Relaxed structures: Fm-3m InTe(100) on Pca21 ZrO2(100)

5 cells of InTe(100) on 4 of ZrO2(100), with [031] along [010]; the film is strained by +3.8% and +3.4% in the plane and −1.9% along its normal. The learned potential PET-MAD placed the film on the substrate, for up to three pairs of terminations. DFT then relaxed up to 6 Å on each side of the interface, with the rest of the substrate held and the rest of the film rigid, and the same atoms of each slab alone.

The interface (20 In, 112 O, 20 Te and 56 Zr atoms), relaxed in r2SCAN+rVV10:
208
Lattice="10.1283 0 0 0 10.1708 0 0 0 43.2" pbc="T T F"
O 0.026 3.837 6.872
O 5.09 3.837 6.872
O 0.026 8.922 6.872
O 5.09 8.922 6.872
O 2.509 1.144 7.054
O 7.573 1.144 7.054
O 2.509 6.23 7.054
O 7.573 6.23 7.054
Zr 1.216 2.555 7.822
Zr 6.281 2.555 7.822
Zr 1.216 7.64 7.822
Zr 6.281 7.64 7.822
Zr 3.831 5.036 7.978
Zr 8.895 5.036 7.978
Zr 3.831 10.122 7.978
Zr 8.895 10.122 7.978
O 2.74 3.485 8.677
O 7.804 3.485 8.677
O 2.74 8.57 8.677
O 7.804 8.57 8.677
O 0.097 1.267 8.933
O 5.161 1.267 8.933
O 0.097 6.352 8.933
O 5.161 6.352 8.933
O 0.111 3.8 9.47
O 5.176 3.8 9.47
O 0.111 8.885 9.47
O 5.176 8.885 9.47
O 2.765 0.863 9.799
O 7.83 0.863 9.799
O 2.765 5.948 9.799
O 7.83 5.948 9.799
Zr 3.851 2.543 10.418
Zr 8.916 2.543 10.418
Zr 3.851 7.628 10.418
Zr 8.916 7.628 10.418
Zr 1.19 5.065 10.706
Zr 6.254 5.065 10.706
Zr 1.19 10.15 10.706
Zr 6.254 10.15 10.706
O 2.206 3.311 11.301
O 7.27 3.311 11.301
O 2.206 8.397 11.301
O 7.27 8.397 11.301
O 4.886 1.264 11.72
O 9.95 1.264 11.72
O 4.886 6.349 11.72
O 9.95 6.349 11.72
O 4.88 3.803 12.041
O 9.944 3.803 12.041
O 4.88 8.888 12.041
O 9.944 8.888 12.041
O 2.175 0.709 12.512
O 7.239 0.709 12.512
O 2.175 5.795 12.512
O 7.239 5.795 12.512
Zr 1.179 2.551 13.048
Zr 6.244 2.551 13.048
Zr 1.179 7.636 13.048
Zr 6.244 7.636 13.048
Zr 3.885 0.008 13.373
Zr 8.949 0.008 13.373
Zr 3.885 5.094 13.373
Zr 8.949 5.094 13.373
O 2.889 3.252 13.909
O 7.954 3.252 13.909
O 2.889 8.337 13.909
O 7.954 8.337 13.909
O 0.195 1.271 14.436
O 5.259 1.271 14.436
O 0.195 6.357 14.436
O 5.259 6.357 14.436
O 0.195 3.814 14.621
O 5.259 3.814 14.621
O 0.195 8.9 14.621
O 5.259 8.9 14.621
O 2.889 0.709 15.148
O 7.954 0.709 15.148
O 2.889 5.795 15.148
O 7.954 5.795 15.148
Zr 3.885 2.551 15.684
Zr 8.949 2.551 15.684
Zr 3.885 7.636 15.684
Zr 8.949 7.636 15.684
Zr 1.179 0.008 16.009
Zr 6.244 0.008 16.009
Zr 1.179 5.094 16.009
Zr 6.244 5.094 16.009
O 2.175 3.252 16.545
O 7.239 3.252 16.545
O 2.175 8.337 16.545
O 7.239 8.337 16.545
O 4.869 1.271 17.072
O 9.934 1.271 17.072
O 4.869 6.357 17.072
O 9.934 6.357 17.072
O 4.869 3.814 17.257
O 9.934 3.814 17.257
O 4.869 8.9 17.257
O 9.934 8.9 17.257
O 2.175 0.709 17.784
O 7.239 0.709 17.784
O 2.175 5.795 17.784
O 7.239 5.795 17.784
Zr 1.179 2.551 18.32
Zr 6.244 2.551 18.32
Zr 1.179 7.636 18.32
Zr 6.244 7.636 18.32
Zr 3.885 0.008 18.645
Zr 8.949 0.008 18.645
Zr 3.885 5.094 18.645
Zr 8.949 5.094 18.645
O 2.889 3.252 19.181
O 7.954 3.252 19.181
O 2.889 8.337 19.181
O 7.954 8.337 19.181
O 0.191 1.265 19.671
O 5.251 1.261 19.656
O 5.252 6.349 19.661
O 0.19 6.352 19.665
O 5.253 3.812 19.946
O 0.178 3.813 19.952
O 0.168 8.904 19.977
O 5.235 8.893 19.978
O 2.869 0.743 20.422
O 7.936 0.747 20.408
O 2.866 5.838 20.391
O 7.934 5.853 20.399
Zr 3.906 2.521 20.967
Zr 8.96 2.519 20.983
Zr 3.84 7.614 20.99
Zr 8.931 7.621 20.985
Zr 1.183 5.112 21.267
Zr 6.264 5.105 21.26
Zr 1.221 10.15 21.303
Zr 6.284 10.148 21.289
O 2.275 3.356 21.829
O 7.351 3.388 21.843
O 2.199 8.407 21.846
O 7.318 8.418 21.905
O 4.976 1.258 22.224
O 4.944 6.371 22.23
O 9.995 6.384 22.24
O 10.031 1.255 22.274
O 4.957 3.837 22.684
O 10.017 3.828 22.688
O 4.955 8.931 22.764
O 9.965 8.923 22.815
O 7.416 0.873 23.043
O 2.284 5.962 22.986
O 7.333 5.976 23.046
O 2.324 0.845 23.108
Zr 1.297 2.542 23.6
Zr 6.322 2.489 23.618
Zr 1.146 7.521 23.741
Zr 6.272 7.581 23.699
Zr 3.833 5.104 23.84
Zr 8.851 5.029 23.913
Zr 3.905 0.01 23.986
Zr 8.983 0.07 23.992
O 2.708 8.558 24.491
O 7.716 3.495 24.589
O 2.645 3.611 24.552
O 7.459 8.892 24.711
O 5.009 1.524 24.805
O 0.079 6.125 24.81
O 4.947 6.49 24.806
O 0.033 1.531 24.877
In 3.169 7.054 26.436
Te 0.18 8.808 26.5
In 4.894 3.215 26.804
Te 7.291 5.92 26.82
In 7.326 8.829 27.047
Te 4.463 9.536 27.014
In 0.3 1.376 27.155
Te 7.639 1.616 27.395
Te 1.59 3.88 27.452
In 9.687 5.836 28.225
Te 4.854 2.587 29.99
In 6.147 5.488 30.033
Te 0.935 0.449 30.096
Te 7.148 8.556 30.121
In 4.198 9.723 30.057
In 8.169 1.168 30.228
In 0.265 7.773 30.197
In 2.175 3.726 30.271
Te 3.02 6.565 30.281
Te 8.936 4.055 30.424
Te 7.993 1.416 33.184
Te 1.915 3.45 33.184
Te 5.967 5.484 33.184
Te 10.018 7.518 33.184
Te 3.941 9.552 33.184
In 0.913 0.405 33.331
In 4.964 2.439 33.331
In 9.016 4.473 33.331
In 2.939 6.507 33.331
In 6.99 8.541 33.331
In 8 1.414 36.194
In 1.923 3.448 36.194
In 5.975 5.483 36.194
In 10.026 7.517 36.194
In 3.949 9.551 36.194
Te 0.906 0.398 36.374
Te 4.957 2.432 36.374
Te 9.008 4.466 36.374
Te 2.931 6.501 36.374
Te 6.983 8.535 36.374

The strained slab of Fm-3m InTe(100) alone (20 In and 20 Te atoms), relaxed in r2SCAN+rVV10:
40
Lattice="10.1283 0 0 0 10.1708 0 0 0 22.4" pbc="T T F"
Te 8.2 1.167 6.568
Te 2.119 3.205 6.572
Te 6.167 5.231 6.57
Te 0.103 7.268 6.571
Te 4.145 9.296 6.568
In 1.114 0.148 6.748
In 5.166 2.18 6.745
In 9.217 4.215 6.75
In 7.192 8.282 6.743
In 3.14 6.251 6.755
In 8.204 1.165 9.577
In 2.128 3.201 9.579
In 6.178 5.235 9.578
In 0.099 7.269 9.579
In 4.153 9.305 9.578
Te 1.106 0.152 9.694
Te 5.156 2.185 9.694
Te 9.209 4.221 9.696
Te 3.131 6.253 9.698
Te 7.184 8.285 9.692
Te 8.188 1.174 12.698
Te 2.111 3.209 12.698
Te 6.162 5.243 12.698
Te 0.086 7.277 12.698
Te 4.137 9.311 12.698
In 1.109 0.163 12.846
In 5.16 2.197 12.846
In 9.211 4.232 12.846
In 3.134 6.266 12.846
In 7.186 8.3 12.846
In 8.196 1.173 15.708
In 2.119 3.207 15.708
In 6.17 5.241 15.708
In 0.093 7.276 15.708
In 4.145 9.31 15.708
Te 1.101 0.157 15.888
Te 5.153 2.191 15.888
Te 9.204 4.225 15.888
Te 3.127 6.259 15.888
Te 7.178 8.294 15.888
